Relaxed structures from a DFT study of these cases:
- C on O's site with added F near the interface of amorphous HfO2 on amorphous In2O3
- C on O's site near the interface of amorphous HfO2 on amorphous In2O3

They can include metastable forms and reference structures, such as a clean host or a free molecule. Learned potentials proposed many of the starting structures, and made any amorphous part.

A periodic cell (CHf40In52O157, charge +4), relaxed in r2SCAN:
250
Lattice="11 0 0 0 11 0 0 0 26.2338" pbc="T T T"
Hf 7.777 8.212 0.247
Hf 5.709 5.311 0.263
O 5.875 9.486 0.281
In 1.938 5.621 0.409
O 9.58 7.181 0.385
O 10.891 4.615 0.546
O 4.022 6.34 0.494
In 9.841 0.291 0.595
O 1.167 0.87 0.6
O 7.751 0.986 0.725
O 2.715 3.683 1.028
In 4.326 8.26 1.212
O 2.709 9.598 1.167
In 5.812 0.333 1.452
In 0.819 2.899 1.586
O 8.727 9.542 1.611
O 3.86 1.293 1.655
O 6.759 7.374 1.841
In 10.817 8.564 1.857
O 9.99 1.919 1.958
In 8.02 2.832 2.039
O 5.683 4.586 2.097
O 1.169 6.925 2.104
In 10.265 5.69 2.359
In 2.224 0.168 2.478
O 6.208 1.994 2.696
In 4.295 3.077 2.781
O 8.505 4.725 2.877
O 0.86 4.548 3.116
O 4.109 7.466 3.164
O 0.362 10.167 3.153
In 6.782 5.869 3.334
In 7.625 9.03 3.33
O 5.775 10.124 3.315
O 1.429 1.882 3.443
O 9.728 7.545 3.426
In 2.334 6.308 3.786
In 10.355 1.258 4
O 8.403 2.053 4.094
O 3.489 4.458 4.272
O 2.884 10.524 4.539
In 6.584 0.951 4.606
In 4.335 8.937 4.618
O 4.541 2.052 4.675
O 7.18 7.459 4.658
In 1.537 3.55 4.854
O 8.187 10.389 4.866
In 1.011 9.548 5.094
O 6.529 4.904 5.205
O 2.371 7.944 5.254
O 10.594 2.96 5.44
In 8.51 3.594 5.545
In 9.217 7.436 5.459
O 10.871 0.253 5.75
O 1.41 5.539 5.747
In 4.952 3.732 5.892
O 9.216 5.491 5.937
In 3.507 0.884 6.052
O 5.493 10.919 6.246
O 6.88 2.463 6.255
O 4.853 7.965 6.424
O 10.596 8.688 6.438
O 1.98 2.305 6.626
In 6.411 6.511 6.581
In 9.095 10.264 6.725
In 2.813 6.675 7.02
O 7.865 8.199 7.114
In 10.807 5.079 7.187
In 0.057 1.758 7.343
O 4.59 5.345 7.369
O 4.391 2.351 7.515
In 5.972 9.373 7.622
O 2.948 10.457 7.655
O 9.603 3.291 7.755
In 6.248 1.453 7.929
O 1.686 4.882 8.257
O 7.597 10.878 8.274
O 10.408 10.964 8.323
O 7.381 5.459 8.381
O 10.286 6.71 8.487
In 2.792 3.191 8.563
O 1.926 7.619 8.636
In 0.258 8.83 8.657
C 3.481 10.736 8.777
O 4.746 10.685 8.981
In 8.255 7.301 9.08
O 6.04 7.938 9.103
In 5.609 4.948 9.338
O 1.22 2.065 9.442
O 6.521 2.844 9.455
In 8.56 3.764 9.528
O 9.444 8.942 9.748
In 0.918 5.979 9.854
In 8.991 0.005 9.963
O 4.013 3.878 10.159
O 10.323 4.606 10.278
In 2.164 0.423 10.411
O 9.315 1.938 10.649
O 0.955 9.804 10.619
In 5.414 7.936 11.049
In 0.221 2.941 11.16
O 3.356 7.34 11.236
O 7.757 7.402 11.172
In 5.287 2.417 11.251
O 5.571 5.846 11.278
O 7.608 4.202 11.418
O 0.317 7.117 11.471
O 3.512 1.378 11.614
O 1.647 4.7 11.601
In 9.549 8.284 11.851
In 3.627 5.337 11.95
In 1.823 8.491 12.005
O 8.792 10.31 12.019
O 6.699 1.152 12.067
In 8.244 2.578 12.497
In 7.496 5.89 12.601
O 0.819 1.482 12.716
In 0.024 5.518 12.912
O 5.691 8.814 12.909
O 4.548 3.593 13
O 10.157 3.647 12.972
In 6.993 10.395 13.227
In 2.83 2.355 13.332
O 0.088 8.987 13.327
O 9.334 6.784 13.398
O 3.06 9.088 13.548
In 10.238 10.856 13.509
O 3.866 6.032 14.039
O 9.157 1.533 14.073
O 7.117 3.358 14.235
O 1.55 3.83 14.233
O 6.512 6 14.417
Hf 0.006 2.599 14.645
Hf 4.466 8.058 14.628
O 8.783 9.4 14.63
O 3.585 1.006 14.691
O 0.695 6.357 14.729
Hf 5.385 4.264 14.825
In 2.18 10.432 14.845
O 6.815 0.361 15.105
O 0.426 0.524 15.184
Hf 10.384 7.974 15.164
Hf 2.381 5.484 15.49
O 6.202 8.447 15.529
Hf 7.887 2.17 15.729
O 9.598 3.582 15.713
O 1.157 8.806 15.718
O 3.562 3.821 15.846
O 3.828 9.715 16.092
Hf 4.885 0.605 16.247
O 9.107 6.468 16.196
O 3.352 7.162 16.23
O 5.862 2.573 16.342
Hf 7.087 6.84 16.361
Hf 8.044 10 16.472
O 9.111 0.755 16.631
O 0.86 2.461 16.613
O 5.708 5.327 16.65
O 9.912 9.104 16.923
Hf 9.324 4.742 17.331
Hf 2.321 8.536 17.342
Hf 0.071 0.803 17.45
O 1.784 5.052 17.365
O 6.276 10.757 17.479
O 8.009 3.205 17.574
O 7.515 8.357 17.649
O 3.606 1.153 17.656
Hf 2.546 3.107 17.661
O 1.414 10.361 17.921
Hf 6.22 3.999 18.034
O 0.747 7.449 18.101
O 7.602 5.64 18.241
O 4.366 3.474 18.539
O 10.606 4.485 18.78
Hf 10.112 8.616 18.93
O 8.539 10.248 18.85
O 1.462 1.667 18.963
O 10.033 1.587 19.051
Hf 6.58 9.662 19.119
O 3.167 9.025 19.19
Hf 1.236 5.824 19.348
Hf 2.902 0.137 19.398
O 5.813 7.859 19.45
O 2.106 3.881 19.637
O 3.183 6.219 19.611
O 9.035 7.258 19.872
O 4.956 10.732 19.886
Hf 0.207 2.948 20.142
O 6.117 4.481 20.094
Hf 7.136 6.418 20.222
O 10.567 9.976 20.324
Hf 8.933 0.575 20.44
Hf 4.075 3.7 20.513
Hf 4.032 7.659 20.527
O 7.215 1.811 20.612
O 0.47 7.487 20.587
O 3.676 1.719 20.774
O 7.184 10.253 21.069
O 0.284 4.94 21.187
O 1.976 10.75 21.242
O 8.435 5.151 21.286
O 9.578 2.496 21.368
Hf 5.612 0.795 21.49
O 5.492 6.637 21.545
Hf 7.466 3.502 21.848
Hf 9.902 6.557 21.839
Hf 0.884 9.116 21.773
O 1.09 2.48 21.994
O 3.188 4.729 21.994
O 7.825 7.587 22.02
O 5.374 2.887 22.149
O 2.792 8.073 22.058
O 9.322 0.137 22.395
O 10.042 8.529 22.66
O 4.297 10.945 22.737
Hf 2.498 1.085 22.826
Hf 8.067 9.559 22.899
Hf 1.33 4.455 23.002
O 0.677 6.486 23.197
Hf 10.262 1.782 23.282
O 6.495 4.787 23.269
Hf 6.494 6.816 23.408
O 6.824 0.344 23.565
O 8.263 2.865 23.56
Hf 4.459 4.384 23.59
O 6.196 8.849 23.663
O 0.841 0.589 23.821
O 2.999 2.828 23.83
O 9.254 6.273 23.93
O 1.202 9.031 23.853
O 4.569 6.426 23.959
Hf 2.665 7.328 24.006
O 10.832 3.636 24.07
O 2.502 5.231 24.52
Hf 5.073 10.34 24.537
Hf 10.517 7.855 24.696
O 8.649 9.001 24.805
O 3.178 0.424 24.861
O 9.369 1.178 25.022
O 3.578 8.896 24.993
Hf 7.412 1.785 25.082
In 9.37 4.639 25.235
O 4.969 3.805 25.482
O 6.886 6.628 25.492
O 5.495 1.111 25.631
O 1.324 7.359 25.634
Hf 1.82 10.115 25.565
In 3.523 2.209 25.915
O 7.739 3.706 26.201
O 10.911 9.553 26.198

A periodic cell (CHf40In52O157, charge +4), relaxed in r2SCAN:
250
Lattice="11 0 0 0 11 0 0 0 26.2338" pbc="T T T"
O 7.818 3.742 0.034
O 10.915 9.512 0.02
O 9.595 7.137 0.243
Hf 7.76 8.12 0.215
Hf 5.852 5.345 0.34
In 1.931 5.64 0.435
O 5.877 9.4 0.368
O 0.061 4.58 0.469
O 4.088 6.277 0.48
In 9.862 0.252 0.625
O 1.115 0.852 0.603
O 7.776 0.911 0.755
O 2.794 3.652 1.023
O 2.768 9.682 1.127
In 4.186 8.199 1.17
In 5.79 0.297 1.435
In 0.835 2.913 1.455
O 3.857 1.246 1.64
O 6.811 6.959 1.606
O 8.744 9.354 1.66
In 10.831 8.268 1.822
O 9.989 1.98 1.932
O 1.65 7.182 1.982
In 8.012 2.846 2.064
O 5.705 4.521 2.158
In 2.191 0.157 2.461
O 6.207 1.968 2.67
In 4.282 3.047 2.699
O 1.105 4.711 2.987
O 0.315 10.151 3.09
O 4.401 7.412 3.212
O 8.352 4.626 3.258
In 7.599 9.208 3.324
O 1.483 1.933 3.367
In 6.543 5.95 3.442
O 5.722 10.195 3.4
In 10.28 5.346 3.686
In 2.511 6.325 3.655
O 10.151 7.468 3.731
In 10.418 1.375 3.942
O 8.392 1.901 4.119
O 3.572 4.458 4.226
O 7.177 7.617 4.491
In 6.525 0.95 4.574
O 2.84 10.481 4.595
O 4.533 2.012 4.652
In 4.37 8.904 4.697
In 1.643 3.573 4.763
O 10.526 3.361 4.872
In 0.91 9.421 4.958
O 8.014 10.349 5.027
O 2.373 7.895 5.138
In 8.391 3.647 5.383
O 6.473 5.085 5.413
In 8.97 7.558 5.583
O 10.912 0.429 5.746
O 1.298 5.52 5.654
In 4.927 3.73 5.832
O 9.318 5.544 5.757
In 3.454 0.906 6.011
O 6.812 2.498 6.175
O 10.478 8.815 6.427
O 1.97 2.37 6.529
O 5.319 10.846 6.521
O 4.732 8.002 6.567
In 9.194 10.534 6.672
In 2.703 6.632 6.908
In 6.063 6.365 7.081
In 10.782 5.05 7.153
O 4.251 5.17 7.242
O 7.685 7.929 7.218
In 0.24 1.735 7.509
O 4.35 2.25 7.526
O 9.664 3.158 7.492
In 6.25 1.399 7.794
C 2.568 9.892 7.752
In 6.006 9.278 7.891
O 1.638 4.935 8.197
O 7.697 10.888 8.167
O 10.254 6.696 8.419
O 10.496 10.973 8.396
In 2.992 3.435 8.544
O 1.871 7.707 8.493
O 7.342 5.103 8.571
In 0.112 8.778 8.577
O 3.087 10.365 8.648
O 5.942 7.436 9.011
In 8.248 7.08 9.127
O 1.386 2.115 9.378
In 8.663 3.562 9.365
O 6.544 2.362 9.615
O 9.363 8.898 9.693
In 0.983 6.021 9.825
O 10.398 4.524 9.935
O 5.563 10.021 9.897
In 8.957 10.945 9.96
In 5.951 4.529 10.09
O 3.978 4.119 10.197
O 1.017 9.739 10.54
O 9.344 1.903 10.61
In 1.839 0.542 10.7
In 5.468 0.886 10.812
In 5.355 8.021 10.951
In 0.247 3.076 11.112
O 3.296 7.318 11.133
O 7.789 7.369 11.156
O 7.715 4.25 11.307
O 3.584 1.237 11.45
O 0.287 7.108 11.428
O 1.599 4.775 11.573
O 5.615 5.963 11.599
In 9.56 8.272 11.818
In 3.62 5.375 11.99
In 1.824 8.464 12.008
O 8.835 10.27 12.014
O 6.753 0.987 12.346
In 8.16 2.57 12.444
O 1.028 1.559 12.452
In 7.496 5.939 12.679
O 10.161 3.679 12.886
O 5.69 8.729 12.927
In 0.055 5.549 12.969
O 4.503 3.726 13.111
In 2.987 2.373 13.212
O 0.081 8.974 13.315
O 9.349 6.8 13.413
In 7.063 10.184 13.389
O 3.073 9.134 13.497
In 10.144 10.797 13.617
O 9.207 1.592 14.004
O 3.823 6.155 14.055
O 7.165 3.398 14.189
O 1.583 3.852 14.177
O 6.56 5.993 14.515
O 3.644 1.03 14.629
Hf 0.039 2.656 14.614
Hf 4.462 8.102 14.635
O 8.764 9.409 14.656
Hf 5.402 4.268 14.847
O 0.696 6.374 14.774
In 2.22 10.473 14.82
O 0.489 0.603 15.024
O 6.876 0.37 15.168
Hf 10.405 7.976 15.198
Hf 2.413 5.513 15.508
O 6.22 8.478 15.542
Hf 7.917 2.201 15.68
O 9.655 3.63 15.679
O 1.168 8.861 15.689
O 3.567 3.863 15.886
O 3.844 9.752 16.059
Hf 4.904 0.633 16.242
O 9.112 6.508 16.215
O 5.881 2.606 16.293
O 3.351 7.198 16.27
Hf 7.076 6.865 16.41
O 9.177 0.802 16.58
O 0.896 2.465 16.578
Hf 8.055 10.061 16.553
O 5.681 5.359 16.709
O 9.934 9.154 16.912
Hf 9.342 4.768 17.319
Hf 2.304 8.57 17.345
O 1.763 5.072 17.363
Hf 0.089 0.86 17.474
O 8.024 3.231 17.514
O 6.261 10.784 17.513
O 3.619 1.171 17.639
Hf 2.561 3.147 17.669
O 7.558 8.392 17.677
O 1.424 10.413 17.895
Hf 6.233 4.011 18.043
O 0.726 7.479 18.064
O 7.625 5.646 18.246
O 4.386 3.46 18.55
O 10.607 4.499 18.771
O 8.536 10.316 18.821
Hf 10.099 8.641 18.923
O 1.476 1.711 18.962
O 10.047 1.623 19.052
O 3.162 9.08 19.164
Hf 6.578 9.69 19.154
Hf 1.231 5.853 19.34
Hf 2.916 0.175 19.406
O 5.809 7.883 19.403
O 2.124 3.921 19.638
O 3.16 6.288 19.562
O 9.022 7.294 19.865
O 4.956 10.734 19.928
O 6.125 4.493 20.09
Hf 0.221 2.984 20.159
Hf 7.137 6.439 20.214
O 10.561 10.009 20.301
Hf 8.943 0.612 20.453
Hf 4.096 3.701 20.534
O 0.459 7.52 20.545
Hf 4.024 7.704 20.494
O 7.215 1.829 20.603
O 3.68 1.728 20.783
O 7.21 10.278 21.071
O 0.289 4.965 21.169
O 1.961 10.789 21.236
O 8.444 5.171 21.258
O 9.583 2.52 21.367
Hf 5.63 0.814 21.53
O 5.474 6.673 21.484
Hf 7.467 3.526 21.845
Hf 9.903 6.571 21.831
Hf 0.883 9.14 21.751
O 1.1 2.51 22.002
O 3.202 4.737 21.989
O 7.816 7.611 22.005
O 2.789 8.127 22.022
O 5.382 2.883 22.153
O 9.332 0.165 22.403
O 10.039 8.558 22.63
Hf 2.49 1.106 22.842
O 4.288 10.957 22.755
Hf 8.079 9.584 22.909
Hf 1.332 4.484 23.004
O 0.733 6.533 23.13
O 6.473 4.827 23.186
Hf 10.248 1.834 23.309
Hf 6.444 6.85 23.35
O 8.218 2.83 23.547
O 6.818 0.364 23.564
Hf 4.463 4.415 23.623
O 6.189 8.879 23.654
O 3.027 2.841 23.834
O 1.2 9.091 23.827
O 0.835 0.645 23.855
O 9.329 6.29 23.887
O 4.532 6.474 23.89
O 10.786 3.704 24.025
Hf 2.643 7.345 23.971
O 2.511 5.245 24.515
Hf 5.059 10.337 24.537
Hf 10.516 7.897 24.664
O 8.642 9.031 24.807
O 3.177 0.447 24.875
O 3.569 8.904 24.993
O 9.382 1.196 25.054
Hf 7.441 1.799 25.107
In 9.476 4.807 25.382
O 6.927 6.595 25.35
O 5.083 3.822 25.477
O 5.526 1.085 25.647
O 1.318 7.375 25.587
Hf 1.797 10.141 25.557
In 3.613 2.238 25.89

A periodic cell (CHf40In52O157, charge +4), relaxed in r2SCAN:
250
Lattice="11 0 0 0 11 0 0 0 26.2338" pbc="T T T"
O 7.688 3.693 0.019
Hf 5.778 5.331 0.343
Hf 7.75 8.111 0.265
O 5.833 9.419 0.32
In 1.9 5.538 0.403
O 10.761 4.552 0.519
O 4.001 6.262 0.486
O 9.559 7.117 0.475
In 9.789 0.226 0.625
O 1.043 0.794 0.612
O 7.698 0.901 0.704
O 2.623 3.58 0.986
In 4.212 8.196 1.141
O 2.627 9.55 1.185
In 5.745 0.284 1.434
In 0.687 2.815 1.531
O 3.768 1.211 1.619
O 6.639 7.039 1.584
O 8.705 9.447 1.63
In 10.869 8.463 1.87
O 9.868 1.859 2.006
In 7.928 2.866 2.029
O 1.336 6.922 2.017
O 5.619 4.581 2.184
In 10.115 5.618 2.34
In 2.131 0.128 2.491
O 6.098 1.998 2.591
In 4.199 3.063 2.655
O 0.79 4.507 2.943
O 8.319 4.78 3.105
O 4.318 7.432 3.208
O 0.31 10.088 3.187
O 1.254 1.793 3.444
In 6.295 6.173 3.439
In 7.748 9.298 3.425
O 5.815 10.212 3.383
O 10.003 7.392 3.546
In 2.291 6.3 3.731
O 8.234 2.12 4.039
In 10.151 1.246 4.135
O 3.37 4.472 4.12
O 7.306 7.67 4.531
In 6.448 1.074 4.555
O 4.388 2.09 4.593
O 2.859 10.502 4.564
In 1.445 3.499 4.674
In 4.381 8.977 4.657
O 8.403 10.645 4.845
In 0.985 9.497 5.097
O 10.383 3.203 5.219
In 8.287 3.927 5.155
O 2.402 7.893 5.199
O 6.282 5.285 5.347
In 9.163 7.339 5.506
O 1.179 5.5 5.556
In 4.775 3.841 5.739
O 10.903 0.269 5.898
In 3.409 0.949 6.054
O 6.728 2.778 6.065
O 5.463 0.073 6.275
O 9.047 5.512 6.401
O 4.956 8.238 6.488
O 10.651 8.6 6.47
O 1.841 2.437 6.568
In 9.12 10.192 6.764
In 10.773 4.5 6.91
In 2.394 6.589 6.919
O 4.054 5.298 7.146
In 5.855 6.433 7.096
O 8.004 8.333 7.256
O 4.312 2.449 7.429
In 0.223 1.471 7.633
In 6.234 1.631 7.67
O 2.429 10.677 7.665
O 9.676 2.876 7.778
In 6.055 9.482 7.831
O 7.615 0.075 8.043
O 1.386 4.936 8.174
In 2.857 3.493 8.481
O 7.227 5.156 8.618
O 1.806 7.585 8.614
O 10.226 10.761 8.598
In 0.405 9.045 8.722
C 3.06 10.84 8.781
O 4.328 10.863 8.822
O 5.981 7.592 8.901
In 8.124 7.087 9.055
O 1.303 2.164 9.409
In 8.618 3.604 9.4
O 10.076 7.632 9.532
O 6.482 2.327 9.622
In 0.83 6.068 9.855
O 10.248 4.705 10.048
In 8.432 0.08 10.057
O 3.905 4.236 10.089
In 5.904 4.431 10.155
O 6.404 9.999 10.171
In 1.958 0.511 10.616
O 9.301 1.925 10.645
In 5.441 0.785 10.802
O 0.897 9.733 10.758
In 0.198 3.069 11.047
In 5.59 8.049 11.008
O 7.82 7.485 11.119
O 3.515 7.472 11.166
O 7.687 4.241 11.331
O 1.632 4.646 11.538
O 3.641 1.2 11.6
O 5.667 5.965 11.585
O 0.61 7.008 11.684
In 9.786 8.116 11.708
O 9.021 10.1 11.838
In 3.615 5.453 11.935
In 1.986 8.501 12.081
O 6.975 0.888 12.165
O 0.963 1.425 12.382
In 8.207 2.587 12.473
In 7.543 5.979 12.65
O 10.191 3.602 12.887
In 0.152 5.433 13.047
O 5.809 8.714 13.043
O 4.499 3.78 13.077
In 2.995 2.397 13.238
In 10.464 10.927 13.166
O 9.417 6.725 13.326
In 7.269 10.152 13.331
O 0.128 8.976 13.357
O 3.172 9.194 13.58
O 9.238 1.471 13.968
O 3.822 6.19 14.049
O 7.152 3.353 14.18
O 1.569 3.796 14.19
O 6.608 5.992 14.513
Hf 0.028 2.574 14.636
O 3.638 1.068 14.69
Hf 4.537 8.111 14.679
O 8.753 9.307 14.662
Hf 5.42 4.273 14.821
O 0.707 6.348 14.831
In 2.253 10.475 14.918
O 0.488 0.541 14.98
O 6.88 0.342 15.132
Hf 10.45 8.034 15.152
Hf 2.443 5.528 15.532
Hf 7.919 2.153 15.666
O 9.645 3.585 15.653
O 6.243 8.443 15.721
O 1.238 8.797 15.704
O 3.584 3.86 15.873
O 3.897 9.736 16.1
Hf 4.934 0.606 16.239
O 9.17 6.487 16.222
O 5.901 2.581 16.302
O 3.399 7.166 16.323
Hf 7.139 6.824 16.429
Hf 8.084 10.031 16.501
O 9.16 0.794 16.588
O 0.877 2.388 16.594
O 5.724 5.327 16.694
O 10.042 9.298 16.893
Hf 9.373 4.725 17.3
O 1.766 5.036 17.374
Hf 2.302 8.5 17.387
Hf 0.075 0.753 17.461
O 8.043 3.199 17.503
O 6.291 10.713 17.495
O 3.674 1.168 17.663
Hf 2.562 3.104 17.655
O 7.798 8.341 17.739
O 1.541 10.407 17.827
Hf 6.247 3.972 18.025
O 0.685 7.461 18.111
O 7.651 5.6 18.253
O 4.381 3.475 18.543
O 10.611 4.438 18.779
Hf 9.96 8.586 18.843
O 8.521 10.325 18.835
O 1.484 1.652 18.958
O 10.066 1.543 19.068
Hf 6.594 9.644 19.14
O 3.165 9.033 19.2
Hf 2.933 0.133 19.378
Hf 1.219 5.803 19.358
O 5.84 7.817 19.368
O 2.124 3.865 19.644
O 3.152 6.25 19.574
O 9.048 7.188 19.914
O 4.978 10.69 19.912
Hf 0.228 2.913 20.149
O 6.147 4.426 20.103
Hf 7.147 6.372 20.223
O 10.544 9.884 20.255
Hf 8.945 0.556 20.46
Hf 4.099 3.652 20.525
Hf 4.037 7.656 20.5
O 7.226 1.769 20.63
O 0.497 7.401 20.622
O 3.695 1.68 20.782
O 7.208 10.208 21.081
O 0.281 4.875 21.191
O 1.951 10.724 21.22
O 8.442 5.103 21.295
O 9.585 2.451 21.393
Hf 5.631 0.755 21.526
O 5.487 6.628 21.491
Hf 0.873 9.064 21.731
Hf 9.918 6.501 21.835
Hf 7.469 3.469 21.862
O 1.102 2.424 21.991
O 3.21 4.685 21.994
O 7.821 7.547 22.034
O 2.803 8.062 22.044
O 5.393 2.826 22.175
O 9.348 0.075 22.405
O 10.046 8.478 22.657
O 4.286 10.897 22.747
Hf 2.49 1.026 22.816
Hf 8.081 9.502 22.907
Hf 1.348 4.4 22.994
O 6.47 4.773 23.223
O 0.721 6.435 23.171
Hf 10.27 1.731 23.304
Hf 6.439 6.804 23.378
O 6.823 0.329 23.558
O 8.275 2.894 23.621
Hf 4.462 4.349 23.628
O 6.175 8.838 23.646
O 0.836 0.543 23.842
O 3.012 2.773 23.811
O 1.186 8.988 23.843
O 9.32 6.209 23.93
O 4.526 6.412 23.908
Hf 2.631 7.276 23.984
O 10.867 3.569 24.075
O 2.502 5.171 24.524
Hf 5.036 10.284 24.544
Hf 10.508 7.798 24.693
O 8.621 8.906 24.812
O 3.145 0.373 24.871
O 9.35 1.133 25.034
O 3.545 8.844 25.028
Hf 7.387 1.727 25.086
In 9.316 4.538 25.162
O 6.92 6.562 25.382
O 4.976 3.803 25.521
O 5.461 1.064 25.611
O 1.288 7.282 25.616
Hf 1.761 10.082 25.552
In 3.528 2.182 25.877
O 10.868 9.477 26.207

A periodic cell (CHf40In52O157, charge +4), relaxed in r2SCAN:
250
Lattice="11 0 0 0 11 0 0 0 26.2338" pbc="T T T"
O 7.72 3.76 0.064
Hf 7.761 8.152 0.314
Hf 5.93 5.303 0.376
In 1.969 5.576 0.365
O 9.625 7.152 0.393
O 5.88 9.395 0.356
O 4.112 6.261 0.475
In 9.824 0.251 0.603
O 1.076 0.852 0.582
O 10.795 4.577 0.593
O 7.722 0.95 0.704
O 2.645 3.637 0.989
In 4.119 8.241 0.973
O 2.585 9.609 1.124
In 5.772 0.329 1.415
O 3.814 1.279 1.58
In 0.748 2.838 1.569
O 6.986 6.802 1.591
O 8.785 9.493 1.628
In 10.932 8.412 1.658
O 9.937 1.864 2.012
O 1.421 6.93 1.965
In 8.001 2.752 2.063
O 5.644 4.677 2.247
In 10.121 5.538 2.425
In 2.243 0.15 2.522
O 6.099 2.125 2.551
In 4.189 3.162 2.63
O 0.352 10.103 3.025
O 0.821 4.535 3.073
O 4.33 7.587 3.106
O 8.632 4.328 3.329
O 1.324 1.831 3.444
In 6.098 6.411 3.411
O 5.87 10.333 3.352
O 10.143 7.394 3.533
In 7.994 9.846 3.519
In 2.361 6.328 3.684
O 8.192 0.982 3.827
In 10.345 0.993 3.992
O 3.457 4.59 4.071
O 7.229 8.058 4.243
O 3.064 10.706 4.419
In 6.144 1.178 4.471
In 4.401 9.166 4.537
O 4.303 2.231 4.601
In 0.394 8.869 4.732
In 1.449 3.589 4.787
O 2.326 8.103 4.916
O 9.575 10.142 5.07
O 6.318 5.599 5.326
In 8.741 7.172 5.274
O 10.523 2.598 5.374
In 8.683 3.603 5.459
In 4.911 4.023 5.633
O 1.537 5.663 5.629
O 6.826 2.781 5.756
O 9.348 5.416 6.046
In 3.351 0.999 6.154
O 5.403 0.164 6.306
O 10.488 8.064 6.416
O 4.689 8.336 6.49
O 2.045 2.661 6.554
In 2.872 7.184 6.754
O 0.349 0.202 7.133
O 4.128 5.5 7.11
In 0.045 6.018 7.051
In 5.976 6.641 7.141
O 7.779 7.987 7.058
In 9.099 9.768 7.083
C 1.571 10.775 7.133
O 4.557 2.743 7.336
In 6.431 1.761 7.57
In 0.128 2.427 7.56
O 9.048 2.773 7.639
O 1.806 9.616 7.589
O 7.552 10.968 8.012
In 5.608 9.759 8.055
In 3.007 3.911 8.16
O 0.944 4.404 8.17
O 1.682 7.013 8.407
O 7.162 5.299 8.612
O 10.118 6.675 8.839
O 4.293 0.221 8.921
O 5.892 7.834 8.931
In 8.15 7.224 9.056
In 0.447 8.578 9.088
O 9.479 9.379 9.137
O 1.124 1.956 9.428
O 6.498 2.457 9.548
In 8.561 3.618 9.452
In 2.462 0.466 9.868
In 0.743 5.627 9.933
O 3.789 4.376 10.023
In 5.823 4.504 10.061
In 8.304 10.885 10.13
O 6.322 10.068 10.336
O 10.264 4.268 10.387
O 1.335 9.905 10.492
In 5.384 0.971 10.716
O 9.147 1.734 10.661
O 0.4 7.444 11.05
In 5.536 8.114 11.046
O 7.864 7.482 11.104
In 0.09 2.541 11.189
O 3.482 7.524 11.191
O 7.586 4.214 11.336
O 3.498 1.287 11.474
O 5.653 6.017 11.544
O 1.607 4.936 11.729
In 9.655 8.164 11.924
In 3.623 5.525 11.976
In 1.939 8.593 12.014
O 8.9 10.124 12.044
O 6.747 0.994 12.268
In 8.129 2.555 12.499
In 7.506 5.919 12.62
O 0.864 1.415 12.841
O 10.124 3.481 12.962
O 4.435 3.78 13.068
In 0.074 5.294 13.115
O 5.792 8.684 13.087
In 2.943 2.357 13.192
O 9.426 6.609 13.309
O 0.154 8.921 13.346
In 7.118 10.233 13.356
In 10.287 10.813 13.509
O 3.124 9.144 13.6
O 9.145 1.458 14.065
O 3.9 6.153 14.116
O 7.108 3.361 14.209
O 1.528 3.817 14.247
O 6.652 5.986 14.509
O 3.624 1.066 14.681
Hf 0.042 2.507 14.671
Hf 4.508 8.111 14.717
O 8.812 9.326 14.681
Hf 5.381 4.296 14.809
O 0.72 6.371 14.791
In 2.237 10.488 14.892
O 6.85 0.332 15.17
O 0.415 0.451 15.232
Hf 10.486 8.006 15.252
Hf 2.428 5.513 15.538
Hf 7.904 2.174 15.703
O 9.629 3.581 15.674
O 6.237 8.447 15.729
O 1.242 8.809 15.731
O 3.573 3.859 15.897
O 3.867 9.746 16.119
O 9.201 6.503 16.238
Hf 4.915 0.623 16.253
O 5.879 2.582 16.334
O 3.377 7.167 16.337
Hf 7.145 6.828 16.418
Hf 8.073 10.035 16.531
O 9.114 0.796 16.649
O 0.87 2.404 16.636
O 5.711 5.349 16.68
O 10.047 9.313 16.936
Hf 9.371 4.72 17.308
O 1.741 5.044 17.373
Hf 2.323 8.52 17.409
Hf 0.073 0.739 17.478
O 8.028 3.215 17.54
O 6.268 10.713 17.509
O 3.647 1.181 17.672
Hf 2.55 3.111 17.672
O 7.793 8.345 17.741
O 1.524 10.396 17.9
Hf 6.227 3.993 18.019
O 0.685 7.468 18.091
O 7.64 5.622 18.239
O 4.373 3.482 18.56
O 10.602 4.455 18.795
Hf 9.982 8.601 18.874
O 8.513 10.327 18.856
O 1.478 1.663 18.988
O 10.052 1.573 19.082
O 3.196 9.053 19.214
Hf 6.587 9.664 19.156
Hf 1.212 5.819 19.349
Hf 2.932 0.155 19.395
O 5.837 7.838 19.369
O 3.148 6.266 19.55
O 2.117 3.888 19.652
O 9.048 7.197 19.913
O 4.985 10.744 19.911
O 6.145 4.45 20.099
Hf 0.221 2.934 20.151
Hf 7.147 6.39 20.209
O 10.543 9.925 20.269
Hf 8.945 0.584 20.467
Hf 4.101 3.687 20.536
Hf 4.042 7.654 20.495
O 7.234 1.81 20.637
O 0.484 7.441 20.592
O 3.686 1.717 20.81
O 7.206 10.248 21.093
O 0.281 4.909 21.199
O 1.954 10.758 21.232
O 8.442 5.129 21.289
O 9.585 2.488 21.409
Hf 5.644 0.797 21.52
O 5.497 6.637 21.479
Hf 0.878 9.097 21.72
Hf 9.915 6.525 21.825
Hf 7.473 3.506 21.871
O 1.099 2.464 22.005
O 3.213 4.73 21.997
O 7.827 7.577 22.027
O 2.801 8.091 22.018
O 5.399 2.869 22.182
O 9.362 0.113 22.416
O 10.05 8.508 22.644
O 4.299 10.922 22.73
Hf 2.512 1.077 22.803
Hf 8.096 9.53 22.907
Hf 1.357 4.433 22.99
O 6.479 4.818 23.238
O 0.733 6.479 23.16
Hf 10.28 1.778 23.307
Hf 6.441 6.851 23.375
O 6.836 0.382 23.553
O 8.288 2.944 23.632
Hf 4.476 4.404 23.641
O 6.175 8.89 23.604
O 3.016 2.828 23.811
O 1.21 9.036 23.811
O 0.857 0.596 23.852
O 9.331 6.224 23.918
O 4.515 6.471 23.864
Hf 2.631 7.325 23.953
O 10.889 3.611 24.106
O 2.518 5.218 24.519
Hf 5.06 10.328 24.51
Hf 10.511 7.832 24.66
O 3.185 0.432 24.833
O 8.607 8.912 24.804
O 9.353 1.176 25.034
O 3.564 8.889 25.017
Hf 7.4 1.774 25.073
In 9.363 4.596 25.208
O 6.886 6.658 25.375
O 5.029 3.807 25.514
Hf 1.752 10.19 25.5
O 5.495 1.067 25.611
O 1.304 7.326 25.604
In 3.558 2.227 25.866
O 10.869 9.538 26.096
